Relaxed crystal structures

Ca3C3S (Cm), relaxed in r2SCAN:
{"group": "Cm", "cell": {"a": 5.467, "b": 5.386, "c": 8.434, "beta": 99.83}, "sites": [["Ca", "2a", 0, 0, 0], ["Ca", "2a", 0.1562, 0, 0.6636], ["Ca", "2a", 0.5605, 0, 0.2958], ["C", "2a", 0.4797, 0, 0.9887], ["C", "2a", 0.5718, 0, 0.8513], ["C", "2a", 0.6781, 0, 0.7204], ["S", "2a", 0.0707, 0, 0.3353]]}

Ca2C3 (C2/m), relaxed in r2SCAN:
{"group": "C2/m", "cell": {"a": 5.379, "b": 5.281, "c": 5.296, "beta": 104.41}, "sites": [["Ca", "4i", 0.6878, 0, 0.2826], ["C", "2a", 0, 0, 0], ["C", "4i", 0.1826, 0, 0.2218]]}

CaCN2 (I4/mcm), relaxed in r2SCAN:
{"group": "I4/mcm", "cell": {"a": 5.562, "c": 6.257}, "sites": [["Ca", "4a", 0, 0, 0.25], ["C", "4d", 0, 0.5, 0], ["N", "8h", 0.1559, 0.6559, 0]]}

CaCN2 (Cmc21), relaxed in r2SCAN:
{"group": "Cmc2_1", "cell": {"a": 3.445, "b": 12.691, "c": 4.219}, "sites": [["Ca", "4a", 0, 0.6598, 0.36], ["C", "4a", 0, 0.0549, -0.1118], ["N", "4a", 0, 0.0375, 0.2161], ["N", "4a", 0, 0.1549, 0.8033]]}

CaBeC2 (Amm2), relaxed in r2SCAN:
{"group": "Amm2", "cell": {"a": 3.763, "b": 4.318, "c": 5.779}, "sites": [["Ca", "2a", 0, 0, 0], ["Be", "2b", 0.5, 0, 0.6276], ["C", "4e", 0.5, 0.1554, 0.2974]]}

CaCN2 (Pnnm), relaxed in r2SCAN:
{"group": "Pnnm", "cell": {"a": 5.077, "b": 5.927, "c": 3.663}, "sites": [["Ca", "2a", 0, 0, 0], ["C", "2c", 0, 0.5, 0], ["N", "4g", 0.2015, 0.3849, 0]]}

CaC3 (Immm), relaxed in r2SCAN:
{"group": "Immm", "cell": {"a": 3.926, "b": 11.273, "c": 4.399}, "sites": [["Ca", "4g", 0, 0.3283, 0], ["C", "4i", 0, 0, 0.3319], ["C", "8l", 0, 0.11, 0.1563]]}

CaCN2 (P3121), relaxed in r2SCAN:
{"group": "P3_121", "cell": {"a": 4.656, "c": 9.055}, "sites": [["Ca", "3a", 0.4077, 0, "1/3"], ["C", "3b", 0.27, 0, "5/6"], ["N", "6c", 0.4058, 0.2718, 0.7718]]}

CaB2C (R-3m), relaxed in r2SCAN:
{"group": "R-3m", "cell": {"a": 6.521, "c": 11.519}, "sites": [["Ca", "3a", 0, 0, 0], ["Ca", "6c", 0, 0, 0.3095], ["B", "18g", 0.2762, 0, 0.5], ["C", "9d", 0.5, 0, 0.5]]}
